Relaxed structures: Fm-3m Al(100) on Fm-3m ErAs(100)

2 cells of Al(100) on 1 of ErAs(100), with [010] along [011]; the film is strained by +2.0% and +2.0% in the plane and −2.0% along its normal. The learned potential PET-MAD placed the film on the substrate, for up to three pairs of terminations. DFT then relaxed up to 6 Å on each side of the interface, with the rest of the substrate held and the rest of the film rigid, and the same atoms of each slab alone.

The interface (Al12As5Er5), relaxed in r2SCAN+rVV10:
22
Lattice="4.0578 0 0 0 4.0578 0 0 0 38.4" pbc="T T F"
As 2.027 2.033 7.03
Er 4.054 0.005 7.177
As 4.054 0.002 10.012
Er 2.027 2.031 9.98
Er 0 0 12.903
As 2.029 2.029 12.903
Er 2.041 2.028 15.748
As 0.013 4.056 15.78
Er 4.026 4.056 18.558
As 2.013 2.027 18.719
Al 2.542 2.019 21.224
Al 0.448 4.049 21.563
Al 0.476 2.02 23.371
Al 2.49 4.048 23.375
Al 2.506 2.02 25.318
Al 0.466 4.049 25.36
Al 0.458 2.02 27.435
Al 2.486 4.049 27.435
Al 2.488 2.019 29.415
Al 0.459 4.048 29.415
Al 0.46 2.018 31.413
Al 2.489 4.047 31.413

The strained slab of Fm-3m Al(100) alone (Al12), relaxed in r2SCAN+rVV10:
12
Lattice="4.0578 0 0 0 4.0578 0 0 0 23.04" pbc="T T F"
Al 2.546 2.019 6.424
Al 0.517 4.048 6.424
Al 0.517 2.019 8.425
Al 2.546 4.048 8.425
Al 2.546 2.019 10.41
Al 0.517 4.048 10.41
Al 0.516 2.019 12.513
Al 2.545 4.048 12.513
Al 2.547 2.018 14.493
Al 0.518 4.047 14.493
Al 0.518 2.017 16.491
Al 2.547 4.046 16.491
